Relaxed crystal structures

P4S6 (P21/m), relaxed in r2SCAN+D4:
{"group": "P2_1/m", "cell": {"a": 6.643, "b": 10.612, "c": 6.767, "beta": 90.49}, "sites": [["P", "2e", 0.1802, 0.25, 0.3901], ["P", "2e", 0.7085, 0.25, 0.5198], ["P", "4f", 0.252, 0.6116, 0.7322], ["S", "2e", 0.6469, 0.25, 0.0616], ["S", "2e", 0.9892, 0.25, 0.6473], ["S", "4f", 0.0637, 0.09, 0.2411], ["S", "4f", 0.3947, 0.0461, 0.7488]]}

P4S13 (P1), relaxed in r2SCAN+D4:
{"group": "P1", "cell": {"a": 8.29, "b": 8.128, "c": 7.98, "alpha": 99.69, "beta": 108.71, "gamma": 101.64}, "sites": [["P", "1a", 0.626, 0.635, 0.618], ["P", "1a", 0.3257, 0.2067, 0.5664], ["P", "1a", 0.5211, 0.2654, 0.258], ["P", "1a", 0.1977, 0.4665, 0.2886], ["S", "1a", 0.526, 0.4153, 0.7447], ["S", "1a", 0.314, 0.3613, 0.1117], ["S", "1a", 0.7239, 0.477, 0.4494], ["S", "1a", 0.3788, 0.6851, 0.4872], ["S", "1a", 0.105, 0.2808, 0.4131], ["S", "1a", 0.4189, 0.0812, 0.376], ["S", "1a", 0.241, 0.0358, 0.6797], ["S", "1a", 0.6247, 0.1598, 0.1016], ["S", "1a", 0.0071, 0.5444, 0.1462], ["S", "1a", 0.7177, 0.766, 0.9108], ["S", "1a", 0.7861, 0.8468, 0.5423], ["S", "1a", 0.9255, 0.972, 0.9534], ["S", "1a", 0.8098, 0.0625, 0.732]]}

P4S13 (P1), relaxed in PBE+D3:
{"group": "P1", "cell": {"a": 8.213, "b": 8.013, "c": 7.814, "alpha": 98.55, "beta": 108.58, "gamma": 102.39}, "sites": [["P", "1a", 0.626, 0.635, 0.618], ["P", "1a", 0.3259, 0.1986, 0.5701], ["P", "1a", 0.5243, 0.2651, 0.2537], ["P", "1a", 0.1939, 0.4622, 0.2834], ["S", "1a", 0.5306, 0.4121, 0.7502], ["S", "1a", 0.3122, 0.3602, 0.1023], ["S", "1a", 0.7286, 0.4816, 0.4454], ["S", "1a", 0.3741, 0.6843, 0.4859], ["S", "1a", 0.0998, 0.2708, 0.4138], ["S", "1a", 0.4208, 0.0746, 0.3762], ["S", "1a", 0.2429, 0.0218, 0.6897], ["S", "1a", 0.6313, 0.1577, 0.097], ["S", "1a", 0.0005, 0.5413, 0.1354], ["S", "1a", 0.718, 0.7677, 0.9166], ["S", "1a", 0.787, 0.8519, 0.5362], ["S", "1a", 0.9324, 0.9752, 0.9556], ["S", "1a", 0.8151, 0.071, 0.7297]]}

P4S12 (P1), relaxed in r2SCAN+D4:
{"group": "P1", "cell": {"a": 8.253, "b": 8.262, "c": 8.073, "alpha": 99.26, "beta": 113.82, "gamma": 99.97}, "sites": [["P", "1a", 0.63, 0.639, 0.622], ["P", "1a", 0.3208, 0.2274, 0.5092], ["P", "1a", 0.5289, 0.296, 0.2261], ["P", "1a", 0.2002, 0.4964, 0.2275], ["S", "1a", 0.5223, 0.4302, 0.721], ["S", "1a", 0.3057, 0.381, 0.0565], ["S", "1a", 0.7267, 0.5011, 0.4368], ["S", "1a", 0.3972, 0.7055, 0.4415], ["S", "1a", 0.1008, 0.3149, 0.3418], ["S", "1a", 0.4317, 0.114, 0.3415], ["S", "1a", 0.2223, 0.0564, 0.6033], ["S", "1a", 0.6262, 0.1884, 0.0721], ["S", "1a", 1.0056, 0.5865, 0.083], ["S", "1a", 0.6583, 0.8067, 0.8861], ["S", "1a", 0.8376, 0.8646, 0.6406], ["S", "1a", 0.8963, -0.0421, 0.9141]]}

P4S14 (P1), relaxed in r2SCAN+D4:
{"group": "P1", "cell": {"a": 8.636, "b": 8.023, "c": 7.91, "alpha": 94.5, "beta": 109.54, "gamma": 101.43}, "sites": [["P", "1a", 0.63, 0.63, 0.63], ["P", "1a", 0.3273, 0.2219, 0.5652], ["P", "1a", 0.5215, 0.2654, 0.2541], ["P", "1a", 0.2185, 0.5898, 0.3768], ["S", "1a", 0.5362, 0.391, 0.7483], ["S", "1a", 0.3125, 0.3518, 0.0739], ["S", "1a", 0.6973, 0.4818, 0.428], ["S", "1a", 0.4082, 0.7272, 0.6135], ["S", "1a", 0.1327, 0.3339, 0.4089], ["S", "1a", 0.4113, 0.0866, 0.3842], ["S", "1a", 0.2238, 0.0544, 0.6807], ["S", "1a", 0.6363, 0.1495, 0.1294], ["S", "1a", 0.032, 0.6978, 0.3244], ["S", "1a", 0.7782, 0.6997, 0.9154], ["S", "1a", 0.7568, 0.8499, 0.5315], ["S", "1a", 0.9494, 0.9293, 0.9428], ["S", "1a", 0.797, 0.0356, 0.7421], ["S", "1a", 0.3385, 0.5972, 0.1772]]}

P4S13 (P1), relaxed in r2SCAN+D4:
{"group": "P1", "cell": {"a": 8.654, "b": 8.184, "c": 8.019, "alpha": 103.41, "beta": 101.35, "gamma": 106.59}, "sites": [["P", "1a", 0.63, 0.63, 0.63], ["P", "1a", 0.2909, 0.1831, 0.4581], ["P", "1a", 0.5652, 0.3094, 0.2217], ["P", "1a", 0.2671, 0.5076, 0.2678], ["S", "1a", 0.4605, 0.3836, 0.6764], ["S", "1a", 0.4054, 0.4253, 0.099], ["S", "1a", 0.7449, 0.5077, 0.4481], ["S", "1a", 0.43, 0.709, 0.5017], ["S", "1a", 0.1223, 0.2882, 0.3282], ["S", "1a", 0.4174, 0.0884, 0.2778], ["S", "1a", 0.1618, -0.0146, 0.5208], ["S", "1a", 0.6838, 0.2288, 0.0607], ["S", "1a", 0.1226, 0.6062, 0.1435], ["S", "1a", 0.7655, 0.6317, 0.8993], ["S", "1a", 0.776, 0.9168, 0.6628], ["S", "1a", 0.8905, 0.8934, 1.0391], ["S", "1a", 0.9974, 0.9728, 0.8505]]}

P2S16 (Cm), relaxed in r2SCAN+D4:
{"group": "Cm", "cell": {"a": 10.538, "b": 6.976, "c": 15.402, "beta": 112.71}, "sites": [["P", "2a", 0.143, 0, 0.937], ["P", "2a", 0.4984, 0, 0.3777], ["S", "2a", 0.3339, 0, 0.019], ["S", "2a", -0.0159, 0, -0.0139], ["S", "2a", 0.0567, 0, 0.1332], ["S", "2a", 0.2779, 0, 0.185], ["S", "2a", 0.2838, 0, 0.3264], ["S", "2a", 0.581, 0, 0.2861], ["S", "4b", 0.0765, 0.2404, 0.845], ["S", "4b", 0.2286, 0.2315, 0.7902], ["S", "2a", 0.182, 0, 0.7013], ["S", "4b", 0.5404, 0.2417, 0.4689], ["S", "4b", 0.754, 0.2302, 0.5239], ["S", "2a", 0.8016, 0, 0.6137]]}

P2S16 (P1), relaxed in r2SCAN+D4:
{"group": "P1", "cell": {"a": 6.241, "b": 6.295, "c": 16.517, "alpha": 105.71, "beta": 117.63, "gamma": 58.43}, "sites": [["P", "1a", 0.143, 0.143, 0.937], ["P", "1a", 0.5655, 0.4667, 0.3684], ["S", "1a", 0.2563, 0.3972, -0.0226], ["S", "1a", 1.0019, 0.0802, 1.0173], ["S", "1a", 0.376, 0.8671, 0.121], ["S", "1a", 0.5547, 0.0795, 0.1979], ["S", "1a", 0.3637, 0.251, 0.2937], ["S", "1a", 0.773, 0.4969, 0.3191], ["S", "1a", 0.7911, 0.2039, 0.8106], ["S", "1a", 0.4411, 0.7769, 0.9141], ["S", "1a", 0.9135, 0.2949, 0.734], ["S", "1a", 0.5413, 0.8796, 0.8333], ["S", "1a", 0.2119, -0.0447, 0.7097], ["S", "1a", 0.2308, 0.7949, 0.388], ["S", "1a", 0.7945, 0.2797, 0.4942], ["S", "1a", 0.4452, 0.9872, 0.4778], ["S", "1a", 0.9819, 0.4971, 0.5767], ["S", "1a", 0.6586, 0.8141, 0.599]]}
